Relaxed structures from a DFT study of XeF2 adsorbed on fluorinated α-Al2O3(0001), with 15.3 bridging F per nm²

They can include metastable forms and reference structures, such as a clean host or a free molecule. Learned potentials proposed many of the starting structures, and made any amorphous part.

The free adsorbate (2 F and 1 Xe atoms), relaxed in r2SCAN+rVV10:
3
pbc="F F F"
Xe 0 0 0
F -1.187 1.549 0.406
F 1.187 -1.549 -0.406

A slab (42 Al, 44 F, 42 O and 1 Xe atoms), relaxed in r2SCAN+rVV10 with the first 28 atoms held:
129
Lattice="12.5758 0 0 -6.2879 10.891 0 0 0 27" pbc="T T F"
F 10.91 0.639 5
F 1.387 1.123 5.001
F 3.873 1.349 5.001
F 6.419 2.195 5.001
F 9.472 2.679 5
F -0.618 2.905 5
F 1.928 3.751 5
F 4.981 4.235 5
F 7.466 4.461 5
F -2.563 5.307 5
F 0.489 5.791 5
F 2.975 6.017 5
F 5.521 6.863 5
F -4.002 7.347 5
F -1.516 7.573 5
F 1.03 8.419 5.001
F 4.082 8.903 5
F 6.568 9.129 5
F -3.462 9.975 5
F -0.409 10.459 5
F 2.077 10.684 5
Al 5.391 1.038 5.824
Al 0.899 2.593 5.824
Al 8.984 4.149 5.824
Al 4.492 5.705 5.824
Al 0.001 7.261 5.824
Al -4.49 8.817 5.824
Al 3.594 10.373 5.824
Al 2.696 0.519 6.153
Al 10.78 2.074 6.152
Al 6.289 3.631 6.153
Al 1.798 5.186 6.152
Al -2.694 6.742 6.152
Al 5.391 8.298 6.153
Al 0.899 9.854 6.153
O 4.28 0.076 7.066
O 6.778 0.556 7.066
O 9.605 0.924 7.066
O -0.212 1.632 7.066
O 2.287 2.112 7.066
O 5.114 2.48 7.066
O 7.873 3.188 7.066
O 10.371 3.667 7.065
O 0.622 4.036 7.065
O 3.381 4.744 7.065
O 5.88 5.224 7.067
O 8.706 5.592 7.066
O -1.109 6.3 7.065
O 1.389 6.78 7.066
O 4.215 7.147 7.066
O 6.975 7.856 7.066
O -3.102 8.335 7.066
O -0.276 8.704 7.066
O 2.483 9.412 7.066
O 4.982 9.892 7.066
O -4.767 10.259 7.066
Al 0.001 0 7.883
Al 8.086 1.556 7.879
Al 3.594 3.112 7.881
Al -0.898 4.668 7.879
Al 7.187 6.224 7.886
Al 2.697 7.779 7.882
Al -1.796 9.335 7.881
Al 5.39 1.037 8.426
Al 0.899 2.593 8.426
Al 8.983 4.15 8.425
Al 4.492 5.705 8.426
Al 0.003 7.261 8.424
Al -4.492 8.817 8.426
Al 3.594 10.372 8.426
O 8.362 0.113 9.242
O 11.187 0.483 9.242
O 1.112 0.961 9.242
O 3.87 1.667 9.242
O 6.698 2.038 9.242
O 9.197 2.518 9.242
O -0.621 3.224 9.242
O 2.205 3.594 9.242
O 4.704 4.071 9.239
O 7.465 4.78 9.243
O -2.283 5.15 9.239
O 0.215 5.629 9.242
O 2.972 6.336 9.242
O 5.799 6.706 9.243
O 8.298 7.185 9.243
O -1.518 7.891 9.241
O 1.308 8.262 9.242
O 3.807 8.74 9.242
O 6.564 9.449 9.242
O -3.184 9.816 9.243
O -0.684 10.296 9.243
Al 2.695 0.518 10.164
Al 10.781 2.073 10.163
Al 6.285 3.631 10.159
Al 1.799 5.186 10.164
Al -2.693 6.743 10.153
Al 5.391 8.299 10.166
Al 0.899 9.853 10.164
Al 0 0.001 10.479
Al 8.085 1.554 10.472
Al 3.593 3.11 10.477
Al -0.893 4.667 10.472
Al 7.182 6.223 10.487
Al 2.697 7.779 10.477
Al -1.796 9.335 10.477
F 7.057 0.402 11.312
F 9.596 1.25 11.315
F -0.487 1.472 11.309
F 2.565 1.956 11.311
F 5.11 2.793 11.308
F 7.601 3.024 11.314
F -1.931 3.518 11.308
F 0.618 4.354 11.31
F 3.11 4.58 11.31
F 6.148 5.063 11.301
F 8.709 5.902 11.299
F -1.386 6.131 11.314
F 1.667 6.625 11.311
F 4.211 7.466 11.311
F 6.703 7.696 11.31
F -2.822 8.175 11.31
F -0.282 9.021 11.312
F 2.209 9.248 11.311
F 5.257 9.738 11.31
F -4.773 10.577 11.311
F -2.282 10.802 11.312
F 7.477 5.563 13.847
Xe 9.089 4.419 14.152
F -1.877 3.281 14.447

A slab (42 Al, 44 F, 42 O and 1 Xe atoms), relaxed in r2SCAN+rVV10 with the first 28 atoms held:
129
Lattice="12.5758 0 0 -6.2879 10.891 0 0 0 27" pbc="T T F"
F 10.91 0.639 5
F 1.387 1.123 5.001
F 3.873 1.349 5.001
F 6.419 2.195 5.001
F 9.472 2.679 5
F -0.618 2.905 5
F 1.928 3.751 5
F 4.981 4.235 5
F 7.466 4.461 5
F -2.563 5.307 5
F 0.489 5.791 5
F 2.975 6.017 5
F 5.521 6.863 5
F -4.002 7.347 5
F -1.516 7.573 5
F 1.03 8.419 5.001
F 4.082 8.903 5
F 6.568 9.129 5
F -3.462 9.975 5
F -0.409 10.459 5
F 2.077 10.684 5
Al 5.391 1.038 5.824
Al 0.899 2.593 5.824
Al 8.984 4.149 5.824
Al 4.492 5.705 5.824
Al 0.001 7.261 5.824
Al -4.49 8.817 5.824
Al 3.594 10.373 5.824
Al 2.696 0.519 6.153
Al 10.78 2.074 6.153
Al 6.289 3.631 6.153
Al 1.797 5.186 6.152
Al -2.694 6.742 6.152
Al 5.391 8.298 6.152
Al 0.899 9.854 6.153
O 4.28 0.076 7.066
O 6.779 0.556 7.066
O 9.605 0.924 7.066
O -0.211 1.632 7.066
O 2.287 2.112 7.066
O 5.114 2.48 7.066
O 7.873 3.188 7.066
O 10.372 3.668 7.066
O 0.622 4.036 7.066
O 3.381 4.744 7.066
O 5.88 5.224 7.066
O 8.707 5.592 7.065
O -1.11 6.3 7.066
O 1.389 6.779 7.066
O 4.215 7.148 7.066
O 6.975 7.856 7.066
O -3.102 8.335 7.066
O -0.276 8.703 7.066
O 2.483 9.412 7.066
O 4.982 9.891 7.066
O -4.767 10.259 7.066
Al 0.001 0 7.882
Al 8.086 1.556 7.885
Al 3.594 3.112 7.879
Al -0.898 4.667 7.882
Al 7.187 6.224 7.882
Al 2.696 7.779 7.88
Al -1.796 9.335 7.879
Al 5.391 1.038 8.425
Al 0.898 2.594 8.425
Al 8.984 4.149 8.426
Al 4.493 5.705 8.426
Al 0 7.259 8.425
Al -4.491 8.816 8.426
Al 3.595 10.374 8.426
O 8.363 0.114 9.242
O 11.19 0.482 9.242
O 1.113 0.962 9.241
O 3.87 1.669 9.242
O 6.697 2.038 9.243
O 9.198 2.517 9.242
O -0.621 3.225 9.242
O 2.206 3.594 9.242
O 4.706 4.072 9.243
O 7.463 4.782 9.24
O -2.285 5.15 9.242
O 0.214 5.629 9.242
O 2.972 6.336 9.242
O 5.798 6.707 9.242
O 8.299 7.185 9.242
O -1.519 7.891 9.242
O 1.306 8.261 9.241
O 3.806 8.741 9.243
O 6.565 9.448 9.242
O -3.184 9.818 9.241
O -0.685 10.295 9.24
Al 2.694 0.519 10.16
Al 10.781 2.074 10.165
Al 6.291 3.632 10.162
Al 1.797 5.187 10.164
Al -2.695 6.741 10.165
Al 5.391 8.299 10.164
Al 0.899 9.853 10.153
Al 0.002 0 10.479
Al 8.089 1.562 10.484
Al 3.594 3.113 10.473
Al -0.898 4.667 10.477
Al 7.186 6.224 10.478
Al 2.696 7.78 10.476
Al -1.799 9.331 10.473
F 7.052 0.4 11.302
F 9.603 1.24 11.31
F -0.482 1.47 11.31
F 2.572 1.956 11.314
F 5.108 2.795 11.315
F 7.601 3.035 11.302
F -1.926 3.512 11.31
F 0.618 4.355 11.311
F 3.109 4.58 11.312
F 6.153 5.07 11.308
F 8.701 5.908 11.31
F -1.383 6.136 11.311
F 1.667 6.625 11.311
F 4.209 7.468 11.312
F 6.7 7.692 11.31
F -2.826 8.179 11.309
F -0.284 9.03 11.316
F 2.204 9.248 11.31
F 5.26 9.737 11.311
F -4.769 10.579 11.308
F -2.276 10.807 11.305
F 7.186 1.714 13.935
Xe 5.559 0.571 14.143
F -2.345 10.307 14.325

A slab (42 Al, 44 F, 42 O and 1 Xe atoms), relaxed in r2SCAN+rVV10 with the first 28 atoms held:
129
Lattice="12.5758 0 0 -6.2879 10.891 0 0 0 27" pbc="T T F"
F 10.91 0.639 5
F 1.387 1.123 5.001
F 3.873 1.349 5.001
F 6.419 2.195 5.001
F 9.472 2.679 5
F -0.618 2.905 5
F 1.928 3.751 5
F 4.981 4.235 5
F 7.466 4.461 5
F -2.563 5.307 5
F 0.489 5.791 5
F 2.975 6.017 5
F 5.521 6.863 5
F -4.002 7.347 5
F -1.516 7.573 5
F 1.03 8.419 5.001
F 4.082 8.903 5
F 6.568 9.129 5
F -3.462 9.975 5
F -0.409 10.459 5
F 2.077 10.684 5
Al 5.391 1.038 5.824
Al 0.899 2.593 5.824
Al 8.984 4.149 5.824
Al 4.492 5.705 5.824
Al 0.001 7.261 5.824
Al -4.49 8.817 5.824
Al 3.594 10.373 5.824
Al 2.696 0.519 6.153
Al 10.78 2.075 6.152
Al 6.288 3.631 6.153
Al 1.798 5.186 6.153
Al -2.694 6.742 6.152
Al 5.39 8.298 6.152
Al 0.899 9.854 6.153
O 4.28 0.076 7.066
O 6.778 0.556 7.066
O 9.605 0.924 7.066
O -0.212 1.632 7.066
O 2.287 2.112 7.067
O 5.114 2.48 7.067
O 7.874 3.188 7.065
O 10.372 3.668 7.066
O 0.622 4.036 7.066
O 3.381 4.744 7.067
O 5.88 5.224 7.066
O 8.707 5.592 7.066
O -1.11 6.3 7.066
O 1.388 6.78 7.066
O 4.215 7.148 7.066
O 6.975 7.856 7.066
O -3.103 8.335 7.066
O -0.276 8.704 7.066
O 2.483 9.412 7.067
O 4.982 9.891 7.066
O -4.767 10.259 7.067
Al 0.001 0 7.881
Al 8.085 1.556 7.879
Al 3.594 3.112 7.886
Al -0.897 4.668 7.882
Al 7.187 6.224 7.88
Al 2.696 7.779 7.883
Al -1.795 9.335 7.879
Al 5.39 1.038 8.425
Al 0.9 2.594 8.427
Al 8.986 4.149 8.424
Al 4.491 5.706 8.427
Al 0.002 7.26 8.426
Al -4.491 8.816 8.426
Al 3.594 10.372 8.427
O 8.361 0.113 9.243
O 11.188 0.482 9.242
O 1.111 0.96 9.24
O 3.871 1.668 9.242
O 6.701 2.039 9.237
O 9.198 2.518 9.242
O -0.621 3.224 9.242
O 2.206 3.594 9.245
O 4.705 4.074 9.242
O 7.465 4.78 9.24
O -2.285 5.15 9.242
O 0.214 5.629 9.242
O 2.971 6.338 9.242
O 5.799 6.705 9.243
O 8.299 7.184 9.243
O -1.52 7.892 9.242
O 1.306 8.263 9.242
O 3.807 8.741 9.243
O 6.565 9.447 9.242
O -3.184 9.818 9.242
O -0.684 10.297 9.242
Al 2.694 0.52 10.157
Al 10.782 2.075 10.164
Al 6.291 3.632 10.151
Al 1.798 5.188 10.167
Al -2.694 6.741 10.164
Al 5.39 8.298 10.165
Al 0.899 9.854 10.166
Al 0.001 -0.001 10.477
Al 8.089 1.556 10.472
Al 3.59 3.115 10.488
Al -0.896 4.668 10.478
Al 7.186 6.223 10.476
Al 2.695 7.781 10.479
Al -1.795 9.332 10.473
F 7.052 0.408 11.312
F 9.6 1.244 11.311
F -0.484 1.468 11.311
F 2.564 1.949 11.309
F 5.12 2.786 11.293
F 7.598 3.021 11.312
F -1.926 3.513 11.311
F 0.618 4.355 11.312
F 3.11 4.587 11.309
F 6.16 5.063 11.308
F 8.7 5.909 11.312
F -1.385 6.136 11.312
F 1.664 6.627 11.31
F 4.21 7.467 11.312
F 6.7 7.69 11.313
F -2.824 8.181 11.312
F -0.284 9.027 11.314
F 2.208 9.252 11.31
F 5.261 9.736 11.312
F -4.771 10.575 11.309
F -2.281 10.801 11.313
F 3.926 2.827 13.825
Xe 5.282 1.396 14.169
F 0.341 10.856 14.501
